Relaxed point defects in LiCu3P4Y8O8 (P63mc)

Each is one defect in a periodic cell, named by the atoms that it adds and removes. Nearby atoms may have rearranged, and its site needn't be the most stable one. Unless it was free, the lattice is the bulk crystal's, which may come from another functional.

O in place of one Li atom (Cu18Li5O49P24Y48, charge -2, atomic moments summing to 0.6 μB), loosely relaxed in r2SCAN:
144
Lattice="11.6319 6.7157 0 0 13.4314 0 0 0 14.099" pbc="T T T"
O 0.001 4.33 0.758
O 3.892 4.438 0.83
O 5.832 7.821 0.844
O 9.684 7.814 0.846
O 2.022 7.853 0.805
O 0.001 11.178 0.841
O 7.74 11.153 0.83
O 1.95 14.529 0.847
O 5.8 14.537 0.844
O 9.611 14.57 0.806
O 7.743 4.474 0.989
O 3.891 11.189 0.989
Y 0.002 2.239 1.44
Y 3.865 2.232 1.444
Y 1.86 5.563 1.414
Y 5.76 5.598 1.419
Y 3.88 8.896 1.426
Y 7.77 8.947 1.444
Y 1.898 12.309 1.424
Y 5.874 12.314 1.419
Y 9.771 12.276 1.412
Y 7.753 15.613 1.427
Y 9.736 19.026 1.423
Y 0.002 8.819 1.451
O 11.63 13.32 2.075
Li 7.743 4.473 3.163
Li 3.89 11.187 3.16
Cu 1.936 1.134 3.537
P 1.874 3.387 3.526
Cu 3.844 4.451 3.55
P 3.879 6.698 3.518
Cu 5.819 7.822 3.541
Cu 9.698 7.856 3.537
P 1.946 10.062 3.544
P 9.763 10.105 3.525
Cu 0 11.158 3.541
P 0.003 13.408 3.531
P 7.758 13.411 3.518
Cu 5.814 14.54 3.543
P 9.689 16.777 3.547
P 5.799 3.349 3.564
P 7.766 6.719 3.56
P 5.838 10.063 3.566
Cu 7.79 11.167 3.553
P 3.874 13.432 3.56
Cu 1.963 7.838 3.723
Cu 9.67 14.55 3.711
P 0.005 6.726 3.876
Y 3.866 2.233 5.645
Y 0.001 2.25 5.596
Y 1.832 5.562 5.602
Y 5.819 5.573 5.616
Y 7.769 8.948 5.646
Y 3.925 8.997 5.642
Y 1.962 12.288 5.609
Y 5.813 12.288 5.614
Y 9.805 12.281 5.6
Y 7.712 15.712 5.64
Y 9.672 19.003 5.609
Y -0.001 8.909 5.679
O 3.889 4.431 6.232
O 7.742 4.484 6.21
O 5.848 7.832 6.233
O 9.675 7.824 6.222
O 2.026 7.908 6.242
O 7.742 11.146 6.23
O 0.001 11.188 6.234
O 3.89 11.2 6.212
O 1.957 14.54 6.223
O 5.786 14.549 6.231
O 9.608 14.623 6.243
O 0.003 4.364 6.269
O -0.001 2.181 7.903
O 1.932 5.591 7.895
O 5.811 5.589 7.894
O 3.924 8.976 7.919
O 1.948 12.291 7.889
O 5.819 12.305 7.893
O 9.7 12.306 7.894
O 7.708 15.691 7.919
O 9.682 19.007 7.888
O 0 8.94 8.049
O 7.764 8.939 8.043
O 3.867 15.654 8.043
Y -0.001 4.452 8.493
Y 3.866 4.503 8.456
Y 7.743 4.479 8.49
Y 1.988 7.808 8.454
Y 5.799 7.805 8.474
Y 9.726 7.794 8.465
Y -0.001 11.22 8.463
Y 3.886 11.194 8.492
Y 7.764 11.22 8.454
Y 1.904 14.51 8.465
Y 5.832 14.522 8.473
Y 9.642 14.523 8.454
Li -0.001 8.937 10.198
Li 7.761 8.94 10.233
Li 3.869 15.655 10.236
P 1.928 3.343 10.596
P 5.808 3.354 10.61
Cu 1.939 5.584 10.588
Cu 5.815 5.584 10.61
P 3.877 6.707 10.566
P 7.753 6.692 10.605
Cu 3.885 8.949 10.595
Cu 11.63 8.921 10.586
P 1.943 10.056 10.615
P 5.819 10.069 10.61
P 9.699 10.06 10.596
Cu 1.944 12.285 10.611
Cu 5.817 12.302 10.609
Cu 9.693 12.298 10.588
P 3.873 13.407 10.605
P 7.751 13.423 10.565
P 11.629 13.413 10.595
Cu 7.744 15.664 10.594
P 9.684 16.771 10.614
Cu 9.689 19.002 10.611
P 11.63 20.112 10.559
Y 3.866 4.437 12.685
Y 1.936 7.832 12.678
Y 5.849 7.842 12.681
Y 9.678 7.818 12.684
Y -0.001 11.123 12.699
Y 11.631 11.141 12.657
Y 3.888 11.179 12.727
Y 7.764 11.153 12.685
Y 1.952 14.533 12.684
Y 9.694 14.548 12.679
Y 5.781 14.558 12.681
Y 7.743 17.895 12.727
O 0 2.147 13.224
O 7.766 8.933 13.245
O 9.699 12.296 13.25
O 3.865 15.65 13.244
O 1.932 5.58 13.251
O 5.821 5.585 13.267
O 0 8.905 13.27
O 3.92 8.974 13.261
O 1.953 12.276 13.273
O 5.81 12.301 13.268
O 7.711 15.69 13.262
O 9.679 18.991 13.273

O in place of one Y atom (Cu18Li6O49P24Y47, charge -3), loosely relaxed in r2SCAN:
144
Lattice="11.6319 6.7157 0 0 13.4314 0 0 0 14.099" pbc="T T T"
O 3.888 4.445 0.829
O 0.013 4.452 0.818
O 1.951 7.813 0.823
O 5.834 7.808 0.82
O 9.702 7.801 0.808
O 0.023 11.163 0.818
O 7.779 11.157 0.817
O 1.956 14.538 0.824
O 5.818 14.532 0.818
O 9.722 14.512 0.818
O 3.883 11.169 0.969
O 7.757 17.882 0.961
Y 1.89 5.543 1.447
Y 5.789 5.594 1.401
Y 3.894 8.884 1.396
Y 7.794 8.955 1.441
Y 11.63 8.988 1.443
Y 1.914 12.322 1.402
Y 5.912 12.294 1.421
Y 7.799 15.568 1.414
Y 11.628 15.612 1.435
Y 3.878 15.65 1.417
Y 9.745 19.024 1.392
Y 9.746 12.254 1.49
Li 3.901 11.172 3.12
Li 7.761 17.873 3.119
P 1.915 3.355 3.487
Cu 3.871 4.447 3.498
P 0.034 6.663 3.5
P 3.897 6.696 3.491
P 7.762 6.678 3.522
Cu 1.949 7.814 3.503
Cu 5.837 7.819 3.506
Cu 9.695 7.794 3.532
P 9.749 10.03 3.473
P 1.963 10.053 3.541
P 5.854 10.055 3.496
Cu 0.015 11.162 3.504
P 0.014 13.4 3.483
P 3.881 13.416 3.52
P 7.768 13.412 3.493
Cu 1.946 14.547 3.498
Cu 5.82 14.524 3.512
P 9.715 16.745 3.47
P 5.813 16.763 3.536
Cu 7.835 11.178 3.683
Cu 9.725 14.485 3.651
Li 10.352 11.877 5.086
Y 3.858 2.23 5.612
Y 0.002 2.261 5.562
Y 1.882 5.542 5.558
Y 5.8 5.58 5.593
Y 7.769 8.902 5.635
Y 0.104 8.997 5.622
Y 3.913 8.969 5.588
Y 2.005 12.306 5.593
Y 5.813 12.271 5.601
Y 7.684 15.735 5.602
Y 9.678 18.912 5.592
O 0.105 4.382 6.179
O 3.865 4.444 6.195
O 7.667 4.51 6.172
O 1.994 7.826 6.187
O 5.836 7.808 6.209
O 9.698 7.759 6.179
O 7.493 10.979 6.223
O 0.121 11.226 6.188
O 3.892 11.172 6.183
O 1.952 14.543 6.196
O 5.743 14.545 6.187
O 9.709 14.726 6.213
O 9.731 16.194 6.638
O 1.94 5.581 7.865
O 5.795 5.57 7.888
O 3.919 8.949 7.87
O 11.614 8.912 7.864
O 1.982 12.301 7.891
O 5.794 12.324 7.895
O 7.596 15.612 7.917
O 9.698 18.952 7.851
O 3.844 2.233 8
O 7.799 8.875 8.043
O 9.682 12.362 8.028
O 0.167 8.893 8.092
Y 3.859 4.483 8.444
Y 2.038 7.772 8.44
Y 9.743 7.753 8.418
Y 0.019 11.174 8.419
Y 7.777 11.222 8.36
Y 11.591 11.198 8.386
Y 1.902 14.524 8.445
Y 7.749 17.848 8.441
Y 5.804 7.79 8.453
Y 3.899 11.175 8.467
Y 5.775 14.507 8.453
Y 9.652 14.573 8.478
Li 0.056 8.919 10.182
Li 7.783 8.928 10.156
Li 3.87 15.652 10.343
Cu 9.7 12.296 10.443
Cu 11.625 8.927 10.549
P 0 13.397 10.541
P 1.92 3.342 10.57
Cu 1.943 5.573 10.567
Cu 5.829 5.573 10.576
P 0.01 6.69 10.635
P 3.888 6.693 10.56
P 7.769 6.672 10.593
Cu 3.897 8.935 10.604
P 5.833 10.047 10.58
P 1.972 10.066 10.632
P 9.701 10.057 10.603
Cu 1.949 12.293 10.574
Cu 5.824 12.278 10.578
P 3.884 13.399 10.602
P 7.75 13.413 10.602
Cu 7.748 15.651 10.588
P 9.702 16.746 10.562
P 5.819 16.777 10.612
Cu 9.701 18.979 10.577
Y 3.874 4.444 12.674
Y 1.92 7.812 12.669
Y 5.866 7.833 12.661
Y 9.686 7.833 12.658
Y 0.017 11.125 12.661
Y 3.892 11.177 12.714
Y 7.799 11.155 12.659
Y 11.617 11.178 12.66
Y 1.946 14.548 12.67
Y 5.81 14.531 12.669
Y 9.729 14.494 12.663
Y 7.758 17.872 12.711
O 0.007 2.209 13.246
O 0.007 8.928 13.241
O 7.769 8.927 13.238
O 3.874 15.651 13.218
O 9.693 18.974 13.242
O 1.952 5.57 13.255
O 5.838 5.569 13.256
O 3.904 8.948 13.254
O 1.959 12.292 13.258
O 5.817 12.276 13.27
O 9.705 12.279 13.286
O 7.773 15.656 13.265

O in place of one Y atom (Cu18Li6O49P24Y47, charge -5), loosely relaxed in r2SCAN:
144
Lattice="11.6319 6.7157 0 0 13.4314 0 0 0 14.099" pbc="T T T"
O 0.026 4.433 0.795
O 3.898 4.422 0.809
O 1.973 7.816 0.784
O 5.838 7.792 0.816
O 9.7 7.781 0.788
O 7.764 11.143 0.797
O 0.008 11.152 0.809
O 1.972 14.529 0.806
O 5.804 14.536 0.782
O 9.717 14.533 0.796
O 7.783 17.87 0.938
O 3.889 11.161 0.956
Y 1.878 5.552 1.443
Y 5.821 5.566 1.415
Y 0.006 8.871 1.446
Y 3.891 8.875 1.388
Y 7.808 8.948 1.441
Y 11.615 8.983 1.447
Y 1.901 12.296 1.413
Y 5.916 12.297 1.414
Y 3.889 15.642 1.394
Y 7.8 15.571 1.425
Y 9.74 19.015 1.402
Y 9.759 12.257 1.504
Li 3.905 11.167 3.112
Li 7.774 17.857 3.305
P 0.056 6.632 3.404
P 9.756 10.037 3.438
P 7.76 13.402 3.406
P 1.908 3.351 3.475
Cu 3.86 4.447 3.48
P 3.886 6.699 3.479
P 7.767 6.68 3.509
Cu 1.93 7.826 3.544
Cu 5.833 7.815 3.496
P 1.96 10.053 3.509
P 5.859 10.054 3.501
Cu 0.012 11.152 3.549
P 0.009 13.394 3.457
P 3.893 13.414 3.502
Cu 1.947 14.54 3.489
P 9.728 16.7 3.523
P 5.806 16.759 3.483
Cu 9.698 7.797 3.554
Cu 5.836 14.531 3.55
Cu 7.845 11.177 3.662
Cu 9.743 14.408 3.719
Y 1.851 5.549 5.546
Y 11.617 9.048 5.546
Y 5.77 5.581 5.587
Y 7.768 8.928 5.613
Y 3.873 8.963 5.568
Y 2.021 12.325 5.588
Y 5.821 12.275 5.59
Y 3.879 15.656 5.575
Y 7.904 15.665 5.668
Y 11.51 15.686 5.73
Y 9.682 18.84 5.664
Li 9.984 12.356 5.941
O 7.609 4.504 6.088
O 0.172 11.267 6.129
O 9.74 14.324 6.101
O 0.087 4.437 6.213
O 3.859 4.441 6.168
O 1.941 7.82 6.165
O 5.827 7.819 6.191
O 9.699 7.884 6.163
O 7.542 11.027 6.215
O 3.896 11.164 6.171
O 5.772 14.516 6.151
O 1.949 14.554 6.166
O 9.726 16.765 7.056
O 0.028 2.229 7.862
O 1.981 5.574 7.868
O 5.803 5.566 7.874
O 9.677 5.765 7.891
O 3.912 8.929 7.851
O 1.978 12.307 7.886
O 5.774 12.309 7.89
O 7.598 15.524 7.896
O 3.855 15.647 7.889
O 7.764 8.91 8.043
O 9.694 12.267 7.99
O 0.163 8.833 8.083
Y 9.665 14.607 8.286
Y 7.898 17.777 8.327
Y 11.481 17.841 8.325
Y 3.889 4.425 8.433
Y 0.008 4.474 8.418
Y 2.049 7.752 8.416
Y 5.81 7.77 8.43
Y 9.756 7.873 8.414
Y 7.759 11.226 8.376
Y 1.936 14.531 8.43
Y 5.734 14.506 8.438
Y 3.869 11.164 8.451
Li 0.043 8.896 10.13
Li 7.772 8.931 10.168
Cu 9.706 12.303 10.425
P 1.943 3.333 10.538
Cu 5.853 5.546 10.509
Cu 1.924 12.259 10.504
Cu 7.777 15.637 10.535
Cu 9.694 18.996 10.54
Cu 0.011 2.213 10.57
Cu 1.961 5.568 10.561
P 0.019 6.675 10.634
P 3.909 6.679 10.56
P 7.762 6.682 10.62
Cu 3.904 8.922 10.591
P 1.965 10.036 10.622
P 5.828 10.05 10.582
P 9.708 10.056 10.601
Cu 5.817 12.283 10.562
P 0.002 13.398 10.565
P 3.863 13.382 10.564
P 7.756 13.403 10.601
P 5.84 16.754 10.552
P 9.713 16.754 10.573
Li 3.883 15.636 10.823
Y 1.918 7.815 12.646
Y 9.684 7.81 12.646
Y 0.011 11.113 12.65
Y 3.888 4.481 12.677
Y 5.879 7.817 12.658
Y 3.89 11.166 12.704
Y 7.801 11.152 12.655
Y 11.62 11.181 12.659
Y 1.907 14.499 12.674
Y 5.859 14.51 12.657
Y 9.738 14.494 12.654
Y 7.772 17.868 12.691
O 3.875 15.645 13.115
O 0.006 2.201 13.238
O 1.962 5.566 13.243
O 0.015 8.918 13.235
O 3.918 8.947 13.241
O 7.775 8.925 13.232
O 9.695 18.964 13.245
O 5.848 5.552 13.262
O 1.957 12.267 13.266
O 5.818 12.275 13.258
O 9.708 12.277 13.281
O 7.771 15.648 13.258

O in place of one Cu atom (Cu17Li6O49P24Y48, charge +1), loosely relaxed in r2SCAN:
144
Lattice="11.6319 6.7157 0 0 13.4314 0 0 0 14.099" pbc="T T T"
O 1.907 1.142 0.809
O 3.879 4.508 0.824
O 5.822 7.836 0.837
O 9.691 7.822 0.829
O 1.964 7.868 0.84
O 7.791 11.179 0.838
O 9.713 14.558 0.847
O 11.627 17.916 0.828
O 5.794 14.544 0.855
O 0.017 4.487 0.997
O 3.885 11.285 1.034
O 7.735 17.878 0.997
Y 3.889 2.27 1.372
Y 5.792 5.616 1.397
Y 1.988 5.651 1.386
Y 7.758 8.947 1.418
Y 11.606 8.931 1.36
Y 0.012 8.965 1.42
Y 3.909 8.971 1.421
Y 1.883 12.344 1.374
Y 5.923 12.35 1.443
Y 9.671 12.346 1.413
Y 7.723 15.582 1.448
Y 9.699 19.023 1.393
Li 0.033 4.476 3.125
Li 7.746 17.843 3.186
Li 3.944 11.256 3.274
Cu 1.809 1.148 3.499
Cu 3.924 4.468 3.549
P 3.902 6.712 3.524
P 5.882 9.966 3.54
P 1.949 10.116 3.55
Cu 7.796 11.183 3.548
O 4.97 12.705 3.506
P 7.837 13.441 3.527
Cu 9.781 14.529 3.546
P 11.592 20.108 3.526
P 1.973 3.349 3.568
P 0.087 6.738 3.554
P 7.79 6.665 3.556
Cu 5.882 7.769 3.551
Cu 9.702 7.831 3.553
Cu 2.007 7.88 3.551
P 9.708 10.044 3.555
Cu 0.006 11.18 3.551
P 3.845 13.908 3.574
P 5.765 16.69 3.557
P 9.724 16.763 3.554
Y 5.843 5.578 5.645
Y 3.913 9.019 5.62
Y 5.881 12.341 5.589
Y 9.737 12.312 5.624
Y 7.726 15.648 5.592
Y 9.653 18.993 5.646
Y 3.892 2.269 5.747
Y 1.927 5.611 5.652
Y 0.011 8.962 5.683
Y 7.763 8.953 5.681
Y 11.621 9.002 5.669
Y 1.926 12.347 5.671
O 3.887 11.28 6.12
O 0.018 4.49 6.21
O 3.876 4.503 6.24
O 5.836 7.841 6.223
O 9.684 7.832 6.228
O 1.954 7.872 6.22
O 0.003 11.192 6.231
O 7.785 11.178 6.218
O 5.801 14.555 6.222
O 9.726 14.559 6.216
O 7.74 17.884 6.187
O 1.916 1.16 6.267
O 1.939 5.628 7.904
O 5.826 5.605 7.904
O 3.898 9.013 7.869
O 11.606 8.982 7.916
O 1.944 12.323 7.905
O 5.832 12.316 7.887
O 9.703 12.322 7.891
O 7.758 15.661 7.876
O 9.678 19.015 7.896
O 0.008 8.967 8.035
O 7.759 8.963 8.034
O 3.883 2.256 8.069
Y 1.893 1.123 8.498
Y 0 4.503 8.5
Y 3.88 4.541 8.491
Y 5.792 7.833 8.467
Y 9.714 7.814 8.478
Y 1.985 7.851 8.468
Y 0 11.238 8.481
Y 3.896 11.23 8.46
Y 7.762 11.242 8.471
Y 5.859 14.532 8.472
Y 9.662 14.539 8.461
Y 7.745 17.896 8.479
Li 3.884 2.252 10.225
Li 0.002 8.964 10.223
Li 7.753 8.967 10.227
P 1.928 3.38 10.604
P 5.829 3.378 10.606
Cu 1.942 5.621 10.601
Cu 5.823 5.613 10.602
Cu 9.686 5.598 10.599
P 0.001 6.724 10.605
P 3.883 6.742 10.568
P 7.756 6.719 10.602
P 11.626 6.725 10.568
Cu 3.881 8.984 10.595
Cu 11.622 8.972 10.607
P 1.947 10.092 10.603
P 5.812 10.093 10.597
P 9.693 10.095 10.605
Cu 1.943 12.321 10.6
Cu 5.819 12.325 10.601
Cu 9.699 12.328 10.601
P 3.878 13.432 10.603
P 7.758 13.442 10.569
Cu 7.754 15.679 10.601
P 9.685 16.796 10.604
Y 1.954 1.148 12.649
Y 3.885 4.467 12.649
Y 0.003 4.508 12.698
Y 9.657 7.843 12.654
Y 1.924 7.879 12.668
Y 5.845 7.87 12.668
Y 3.9 11.226 12.72
Y 7.76 11.172 12.663
Y 5.798 14.566 12.675
Y 9.721 14.568 12.677
Y 7.741 17.892 12.714
Y 11.628 17.888 12.653
O 3.877 2.254 13.217
O 0.007 8.967 13.25
O 7.759 8.958 13.247
O 11.607 8.995 13.244
O 1.931 5.619 13.259
O 5.834 5.602 13.257
O 3.893 9.019 13.287
O 1.95 12.311 13.253
O 5.83 12.314 13.266
O 9.713 12.315 13.269
O 7.752 15.665 13.288
O 9.661 19.006 13.263

O in place of one Cu atom (Cu17Li6O49P24Y48, charge -1), loosely relaxed in r2SCAN:
144
Lattice="11.6319 6.7157 0 0 13.4314 0 0 0 14.099" pbc="T T T"
O 1.94 7.846 0.827
O 5.835 7.839 0.835
O 9.703 7.845 0.823
O 7.771 11.184 0.84
O 1.932 14.532 0.848
O 11.629 17.893 0.821
O 3.883 4.485 0.86
O 5.816 14.523 0.868
O 9.695 14.548 0.857
O 0.018 4.483 0.99
O 3.901 11.168 0.975
O 7.791 17.921 0.99
Y 0.019 2.199 1.413
Y 1.987 5.625 1.411
Y 9.743 5.628 1.397
Y 3.897 8.897 1.393
Y 7.768 8.952 1.437
Y 1.9 12.318 1.399
Y 5.891 12.341 1.439
Y 9.669 12.329 1.436
Y 11.624 15.666 1.432
Y 5.805 5.605 1.451
Y 7.714 15.614 1.493
Y 3.949 15.665 1.571
Li 7.84 4.548 3.143
Li 3.943 11.15 3.077
Li 0.05 4.476 3.179
P 1.972 3.281 3.547
P 5.896 3.57 3.549
P 11.557 6.68 3.515
P 3.862 6.751 3.514
P 7.722 13.43 3.523
O 4.692 14.725 3.523
Cu 3.857 4.52 3.55
P 0.048 6.736 3.553
P 7.783 6.767 3.562
Cu 5.821 7.83 3.551
Cu 1.948 7.908 3.553
Cu 9.69 7.879 3.554
P 1.957 10.141 3.562
P 5.853 10.055 3.562
P 9.725 10.093 3.556
Cu 7.783 11.182 3.553
P 3.767 13.326 3.575
Cu 1.837 14.448 3.559
Cu 9.705 14.505 3.554
P 9.709 16.749 3.561
Cu 11.614 17.88 3.555
Y 3.954 15.649 5.491
Y 7.705 15.677 5.542
Y 0.017 2.267 5.632
Y 1.933 5.586 5.622
Y 5.869 5.579 5.586
Y 9.668 5.583 5.627
Y 3.894 8.992 5.632
Y 5.813 12.303 5.595
Y 9.719 12.299 5.609
Y 7.764 8.95 5.664
Y 1.959 12.291 5.662
Y 11.626 15.668 5.672
O 1.934 1.118 6.22
O 0.014 4.484 6.197
O 3.881 4.462 6.19
O 1.934 7.849 6.226
O 9.696 7.846 6.234
O 5.835 7.852 6.227
O 3.888 11.183 6.228
O 7.766 11.174 6.224
O 5.799 14.526 6.189
O 9.708 14.55 6.212
O 7.773 17.905 6.2
O 11.626 17.888 6.242
O 0.007 2.255 7.898
O 1.948 5.592 7.885
O 5.828 5.581 7.883
O 3.886 8.948 7.9
O 1.952 12.307 7.915
O 5.822 12.305 7.881
O 9.702 12.307 7.888
O 7.743 15.669 7.853
O 9.696 19.028 7.897
O 7.763 8.953 8.042
O 3.898 15.663 8.043
O 11.628 15.661 8.04
Y 1.931 1.116 8.448
Y 3.89 4.49 8.43
Y 5.844 14.532 8.433
Y 9.646 14.532 8.448
Y 0.009 4.482 8.483
Y 1.979 7.812 8.47
Y 5.792 7.801 8.466
Y 9.735 7.816 8.474
Y 0.001 11.229 8.48
Y 3.892 11.187 8.495
Y 7.758 11.231 8.465
Y 7.758 17.899 8.469
Li 7.761 8.953 10.223
Li 3.894 15.665 10.223
Li 11.63 15.659 10.22
Cu 0.014 2.241 10.603
P 1.947 3.355 10.611
Cu 1.952 5.586 10.599
Cu 5.827 5.584 10.598
P 0.009 6.701 10.606
P 3.887 6.707 10.565
P 7.757 6.705 10.604
Cu 3.886 8.949 10.604
P 1.948 10.071 10.604
P 5.816 10.078 10.607
P 9.707 10.079 10.606
Cu 1.953 12.309 10.604
Cu 5.825 12.315 10.605
Cu 9.704 12.312 10.598
P 0.009 13.431 10.57
P 3.886 13.422 10.617
P 7.761 13.433 10.569
Cu 7.755 15.667 10.601
P 5.83 16.788 10.616
P 9.686 16.787 10.603
Cu 9.696 19.024 10.604
Y 3.892 4.43 12.698
Y 0.01 4.48 12.715
Y 1.915 7.844 12.66
Y 5.855 7.832 12.668
Y 9.679 7.854 12.66
Y 0.008 11.158 12.658
Y 3.895 11.185 12.716
Y 7.764 11.165 12.671
Y 1.991 14.572 12.694
Y 5.793 14.568 12.703
Y 9.703 14.562 12.69
Y 7.762 17.901 12.732
O 7.763 8.955 13.247
O 11.625 15.66 13.247
O 0.013 2.262 13.268
O 1.936 5.59 13.272
O 5.842 5.576 13.279
O 3.889 8.95 13.255
O 1.967 12.292 13.261
O 5.82 12.298 13.284
O 9.714 12.304 13.277
O 3.898 15.665 13.285
O 7.748 15.684 13.311
O 9.699 19.028 13.256

P in place of one O atom (Cu18Li6O47P25Y48, charge -1), loosely relaxed in r2SCAN:
144
Lattice="11.6319 6.7157 0 0 13.4314 0 0 0 14.099" pbc="T T T"
O 1.843 1.112 0.828
O 3.835 4.559 0.828
O 1.941 7.837 0.831
O 5.821 7.822 0.848
O 9.69 7.834 0.831
O 7.839 11.091 0.835
O 0.013 11.196 0.848
O 9.829 14.526 0.837
P 5.838 14.547 0.921
O 7.786 4.577 0.994
O 3.81 11.118 0.995
O 11.616 11.203 0.99
Y 3.644 2.371 1.41
Y 1.94 5.646 1.425
Y 5.779 5.601 1.424
Y 9.755 5.642 1.432
Y 3.871 8.879 1.432
Y 7.772 8.902 1.445
Y 11.588 8.93 1.425
Y 0.058 8.965 1.445
Y 5.865 12.032 1.385
Y 1.915 12.341 1.424
Y 9.653 12.334 1.42
Y 8.032 15.773 1.385
Li 7.748 4.49 3.248
Li 3.864 11.194 3.237
Li 11.614 11.203 3.191
Cu 5.815 14.552 3.215
P 0.002 0.004 3.53
P 3.876 6.713 3.53
P 5.828 10.045 3.546
P 9.725 16.794 3.548
Cu 1.933 1.127 3.587
P 1.921 3.368 3.556
Cu 3.867 4.477 3.585
P 0.01 6.725 3.569
P 7.763 6.728 3.583
Cu 1.94 7.836 3.585
Cu 5.817 7.816 3.573
Cu 9.693 7.836 3.585
P 1.934 10.062 3.582
P 9.689 10.062 3.568
Cu 0.017 11.202 3.574
Cu 7.76 11.181 3.593
P 7.775 13.42 3.64
Cu 9.706 14.551 3.592
P 5.805 3.371 3.667
P 3.862 13.436 3.666
Y 1.901 5.581 5.627
Y 5.843 5.554 5.631
Y 3.882 8.975 5.629
Y 11.627 8.993 5.627
Y 1.988 12.31 5.63
Y 9.693 12.314 5.636
Y 5.793 12.352 5.596
Y 3.918 15.648 5.635
Y 7.707 15.67 5.597
Y 9.679 19.016 5.629
Y 7.752 8.944 5.675
Y 0.009 8.959 5.675
O 1.929 1.15 6.229
O 3.845 4.472 6.23
O 1.931 7.838 6.219
O 5.826 7.838 6.229
O 9.685 7.843 6.219
O 7.75 11.148 6.234
O 0.001 11.181 6.229
O 3.889 11.168 6.211
O 11.621 11.198 6.211
O 9.729 14.579 6.235
O 7.784 17.911 6.211
O 5.801 14.558 6.269
O 1.919 5.608 7.89
O 5.815 5.569 7.898
O 9.701 5.608 7.889
O 3.872 8.943 7.889
O 11.612 8.966 7.89
O 1.961 12.326 7.897
O 5.81 12.321 7.888
O 9.672 12.324 7.902
O 7.743 15.67 7.888
O 7.762 8.937 8.032
O 0.019 8.955 8.031
O 3.886 15.665 8.047
Y 1.9 1.126 8.452
Y 3.852 4.508 8.453
Y 1.97 7.818 8.461
Y 5.784 7.809 8.465
Y 9.723 7.817 8.461
Y 0.005 11.233 8.464
Y 3.891 11.184 8.474
Y 7.734 11.225 8.46
Y 11.619 11.2 8.484
Y 5.853 14.529 8.477
Y 9.654 14.552 8.461
Y 7.77 17.899 8.475
Li 3.86 2.248 10.22
Li 7.757 8.941 10.207
Li 0.012 8.958 10.207
P 1.907 3.376 10.545
P 5.807 10.052 10.534
P 9.707 16.807 10.531
P -0.001 0.01 10.558
P 5.826 3.364 10.627
Cu 1.923 5.605 10.582
Cu 5.813 5.589 10.576
Cu 9.697 5.605 10.58
P 3.87 6.711 10.558
P 7.75 6.701 10.591
Cu 3.873 8.947 10.579
Cu 11.617 8.964 10.58
P 1.949 10.083 10.59
P 9.687 10.083 10.59
Cu 1.94 12.317 10.575
Cu 5.812 12.283 10.62
Cu 9.684 12.317 10.587
P 3.874 13.417 10.623
P 7.742 13.438 10.598
P 11.62 13.431 10.591
Cu 7.777 15.687 10.627
Y 5.72 14.596 12.478
Y 1.913 1.137 12.657
Y 3.851 4.488 12.657
Y 7.78 4.532 12.709
Y 5.837 7.832 12.672
Y 9.667 7.847 12.653
Y 1.919 7.85 12.652
Y 3.841 11.146 12.707
Y 7.774 11.126 12.661
Y 0.012 11.175 12.672
Y 11.617 11.201 12.71
Y 9.766 14.567 12.662
O 3.7 2.338 13.179
O 7.75 8.909 13.238
O 0.042 8.98 13.238
O 5.8 11.998 13.23
O 8.038 15.847 13.234
O 1.887 5.61 13.262
O 5.82 5.598 13.272
O 3.881 8.927 13.267
O 11.593 8.992 13.262
O 1.939 12.307 13.271
O 9.712 12.301 13.266
O 9.721 19.042 13.267
